Relaxed point defects in MgSc2O4 (Fd-3m)

Each is one defect in a periodic cell, named by the atoms that it adds and removes. Nearby atoms may have rearranged, and its site needn't be the most stable one. Unless it was free, the lattice is the bulk crystal's, which may come from another functional.

La in place of one Mg atom (LaMg11O48Sc24, charge +1), relaxed in r2SCAN:
84
Lattice="-8.7455 -4.3728 4.3728 -4.3728 4.3728 8.7455 -4.3728 8.7455 -4.3728" pbc="T T T"
Sc -4.408 6.492 -2.154
O -6.523 6.602 -2.093
O -10.734 4.179 -0.204
Sc -2.256 2.22 -0.035
Sc -8.674 4.335 -0.037
Sc -6.571 6.547 0.009
O -4.468 6.602 -0.042
O -6.522 8.648 -0.045
O -4.324 2.105 0.077
O -6.607 4.433 0.081
O -8.706 6.461 0.092
Mg -7.627 1.09 1.074
La -12.023 5.457 1.089
Mg -7.656 9.84 1.087
O -4.328 0.072 2.107
O -11.026 2.15 2.088
O -2.24 2.095 2.095
O -8.694 4.458 2.094
O -6.608 6.473 2.121
Sc -10.935 0.015 2.179
O -8.83 -0.036 2.223
Sc -2.258 -0.034 2.218
Sc -4.375 2.189 2.19
Sc -6.56 4.36 2.194
Sc -8.676 6.587 2.219
O -6.484 2.255 2.263
O -4.451 4.285 2.269
O -8.791 8.704 2.277
O -13.317 4.179 2.379
O -10.739 6.751 2.375
Mg -5.466 -1.091 3.272
Mg -9.831 3.276 3.282
Mg -5.457 7.643 3.278
O -8.937 -1.991 4.177
O -10.89 -0.036 4.283
Sc -8.776 0.07 4.338
O -4.447 2.257 4.298
O -6.482 4.292 4.299
O -8.79 6.647 4.324
O -10.837 8.704 4.322
O -8.667 2.14 4.447
Sc -6.552 2.184 4.365
Sc -13.15 4.335 4.439
Sc -4.379 4.365 4.371
O -11.02 4.458 4.42
O -13.022 6.462 4.408
Sc -10.895 6.588 4.437
Sc -8.737 8.757 4.376
O -6.626 8.798 4.44
O -6.649 0.051 4.46
O -8.651 10.893 4.462
Mg -12.04 1.09 5.487
Mg -7.65 5.458 5.464
Mg -12.026 9.84 5.457
O -8.654 0.051 6.465
O -6.632 2.139 6.481
O -13.032 4.433 6.506
O -4.279 4.463 6.505
Sc -13.105 6.547 6.542
O -10.993 6.473 6.505
O -8.673 8.799 6.487
Sc -6.526 0.067 6.587
Sc -8.747 2.185 6.562
O -10.85 2.255 6.63
O -8.814 4.292 6.631
Sc -10.919 4.36 6.553
O -15.207 6.603 6.591
O -6.51 6.65 6.603
O -13.159 8.648 6.592
Mg -9.841 -1.091 7.647
Mg -5.47 3.281 7.644
Mg -9.835 7.643 7.656
O -13.156 6.602 8.645
Sc -10.924 2.188 8.738
O -8.816 2.257 8.667
O -10.844 4.284 8.662
Sc -8.743 4.365 8.735
Sc -15.267 6.492 8.705
O -11.006 0.072 8.785
O -13.036 2.105 8.789
O -6.608 4.463 8.834
Sc -10.896 -0.033 10.855
O -11.019 2.095 10.874
Sc -13.147 2.221 10.858

La in place of one Mg atom (LaMg11O48Sc24, charge +1), relaxed in HSE06:
84
Lattice="-8.7455 -4.3728 4.3728 -4.3728 4.3728 8.7455 -4.3728 8.7455 -4.3728" pbc="T T T"
Sc -4.406 6.492 -2.157
O -6.518 6.608 -2.091
O -10.737 4.182 -0.202
O -6.517 8.646 -0.051
Sc -2.255 2.219 -0.033
Sc -8.673 4.337 -0.034
Sc -6.571 6.546 0.009
O -4.471 6.607 -0.049
O -4.319 2.101 0.08
O -6.61 4.436 0.085
O -8.702 6.46 0.094
Mg -7.63 1.09 1.074
La -12.024 5.457 1.09
Mg -7.654 9.839 1.089
O -4.326 0.075 2.105
O -11.027 2.145 2.086
O -2.243 2.092 2.092
O -8.691 4.461 2.092
O -6.612 6.47 2.117
Sc -10.934 0.015 2.179
O -8.832 -0.042 2.23
Sc -2.26 -0.031 2.216
Sc -4.376 2.188 2.19
Sc -6.56 4.36 2.194
Sc -8.675 6.585 2.216
O -6.483 2.258 2.267
O -4.453 4.282 2.272
O -8.796 8.699 2.279
O -13.315 4.182 2.376
O -10.741 6.75 2.372
Mg -5.466 -1.09 3.271
Mg -9.831 3.276 3.283
Mg -5.457 7.644 3.278
O -8.933 -1.993 4.18
O -10.884 -0.042 4.281
Sc -8.774 0.071 4.34
O -4.451 2.259 4.295
O -6.479 4.289 4.296
O -8.795 6.65 4.318
O -10.834 8.699 4.317
O -8.664 2.137 4.45
Sc -6.553 2.184 4.367
Sc -13.148 4.337 4.439
Sc -4.378 4.364 4.371
O -11.021 4.461 4.424
O -13.019 6.46 4.411
Sc -10.896 6.586 4.438
Sc -8.737 8.757 4.376
O -6.629 8.802 4.444
O -6.651 0.054 4.463
O -8.649 10.889 4.464
Mg -12.04 1.09 5.483
Mg -7.65 5.46 5.463
Mg -12.025 9.838 5.459
O -8.651 0.054 6.463
O -6.634 2.137 6.48
O -13.028 4.437 6.502
O -4.277 4.465 6.502
Sc -13.105 6.547 6.542
O -10.996 6.469 6.501
O -8.669 8.802 6.484
Sc -6.528 0.069 6.586
Sc -8.746 2.184 6.561
O -10.847 2.257 6.631
O -8.816 4.289 6.634
Sc -10.918 4.359 6.555
O -15.205 6.608 6.595
O -6.505 6.653 6.608
O -13.165 8.646 6.597
Mg -9.842 -1.091 7.646
Mg -5.47 3.282 7.644
Mg -9.835 7.643 7.655
O -13.162 6.608 8.642
Sc -10.924 2.187 8.738
O -8.819 2.259 8.663
O -10.843 4.281 8.661
Sc -8.744 4.364 8.736
Sc -15.27 6.492 8.707
O -11.008 0.074 8.787
O -13.034 2.102 8.794
O -6.612 4.466 8.836
Sc -10.898 -0.031 10.852
O -11.022 2.092 10.871
Sc -13.146 2.219 10.858

La in place of one Mg atom (LaMg11O48Sc24, atomic moments summing to 0.7 μB), loosely relaxed in HSE06:
84
Lattice="-8.7455 -4.3728 4.3728 -4.3728 4.3728 8.7455 -4.3728 8.7455 -4.3728" pbc="T T T"
Sc -4.402 6.493 -2.154
O -6.515 6.603 -2.09
O -10.737 4.183 -0.199
O -6.519 8.65 -0.053
Sc -2.253 2.219 -0.033
Sc -8.676 4.334 -0.039
Sc -6.573 6.544 0.01
O -4.476 6.596 -0.047
O -4.318 2.109 0.077
O -6.615 4.428 0.083
O -8.7 6.465 0.093
Mg -7.628 1.089 1.074
La -12.023 5.463 1.084
Mg -7.658 9.839 1.086
O -4.322 0.07 2.104
O -2.245 2.102 2.093
O -11.027 2.153 2.085
O -8.691 4.453 2.09
O -6.616 6.477 2.119
O -8.836 -0.035 2.228
Sc -2.258 -0.03 2.214
Sc -4.374 2.189 2.187
Sc -6.563 4.36 2.192
Sc -8.68 6.585 2.216
O -6.479 2.253 2.265
O -4.458 4.29 2.272
O -8.797 8.706 2.281
O -13.315 4.183 2.371
O -10.74 6.747 2.371
Mg -5.465 -1.089 3.27
Mg -9.831 3.277 3.286
Mg -5.457 7.644 3.277
O -8.935 -1.996 4.181
O -10.883 -0.035 4.28
Sc -8.773 0.069 4.341
O -4.453 2.255 4.292
O -6.479 4.297 4.293
O -8.795 6.645 4.318
O -10.831 8.708 4.317
O -8.663 2.142 4.45
Sc -6.554 2.184 4.366
Sc -13.152 4.336 4.436
Sc -4.379 4.367 4.372
O -11.024 4.458 4.424
O -13.015 6.469 4.409
Sc -10.895 6.589 4.434
Sc -8.737 8.76 4.38
O -6.631 8.795 4.443
O -6.652 0.048 4.462
O -8.646 10.896 4.464
Mg -12.04 1.09 5.485
Mg -7.65 5.459 5.463
Mg -12.024 9.841 5.459
O -8.649 0.048 6.463
O -6.638 2.14 6.477
O -13.025 4.429 6.503
O -4.277 4.456 6.501
Sc -13.109 6.545 6.541
O -11.001 6.474 6.498
O -8.668 8.795 6.486
Sc -6.529 0.066 6.584
Sc -8.748 2.185 6.561
O -10.846 2.25 6.633
O -8.819 4.296 6.634
Sc -10.92 4.359 6.554
O -15.207 6.602 6.594
O -6.504 6.647 6.607
O -13.169 8.655 6.596
Mg -9.843 -1.087 7.65
Mg -5.473 3.279 7.642
Mg -9.839 7.641 7.653
O -13.164 6.599 8.644
Sc -10.925 2.188 8.739
O -8.822 2.254 8.663
O -10.84 4.288 8.66
Sc -8.743 4.365 8.735
Sc -15.269 6.493 8.707
O -11.013 0.068 8.791
O -13.032 2.11 8.795
O -6.614 4.458 8.835
Sc -10.898 -0.029 10.858
O -11.024 2.1 10.871
Sc -13.145 2.216 10.862
Sc -15.309 4.389 10.922
